Relaxed crystal structures

SrGe (Cmcm), relaxed in PBE:
{"group": "Cmcm", "cell": {"a": 4.836, "b": 11.511, "c": 4.212}, "sites": [["Sr", "4c", 0, 0.1372, 0.25], ["Ge", "4c", 0, 0.4292, 0.25]]}

YGe (Cmcm), relaxed in PBE:
{"group": "Cmcm", "cell": {"a": 4.295, "b": 10.757, "c": 3.967}, "sites": [["Y", "4c", 0, 0.1383, 0.25], ["Ge", "4c", 0, 0.4148, 0.25]]}

LaAs (Cmcm), relaxed in PBE:
{"group": "Cmcm", "cell": {"a": 4.108, "b": 11.834, "c": 4.637}, "sites": [["La", "4c", 0, 0.1246, 0.25], ["As", "4c", 0, 0.3803, 0.25]]}

YTe (Cmcm), relaxed in PBE:
{"group": "Cmcm", "cell": {"a": 4.171, "b": 15.545, "c": 4.172}, "sites": [["Y", "4c", 0, 0.1771, 0.25], ["Te", "4c", 0, 0.3776, 0.25]]}

CaTe (Cmcm), relaxed in PBE:
{"group": "Cmcm", "cell": {"a": 4.363, "b": 14.335, "c": 4.51}, "sites": [["Ca", "4c", 0, 0.1482, 0.25], ["Te", "4c", 0, 0.3693, 0.25]]}

ScTe (Cmcm), relaxed in PBE:
{"group": "Cmcm", "cell": {"a": 3.937, "b": 15.757, "c": 3.934}, "sites": [["Sc", "4c", 0, 0.1852, 0.25], ["Te", "4c", 0, 0.3722, 0.25]]}

ZrAs (Cmcm), relaxed in PBE:
{"group": "Cmcm", "cell": {"a": 3.498, "b": 9.805, "c": 4.594}, "sites": [["Zr", "4c", 0, 0.1232, 0.25], ["As", "4c", 0, 0.4012, 0.25]]}

CeTe (Cmcm), relaxed in PBE:
{"group": "Cmcm", "cell": {"a": 4.073, "b": 12.039, "c": 5.088}, "sites": [["Ce", "4c", 0, 0.1168, 0.25], ["Te", "4c", 0, 0.3844, 0.25]]}
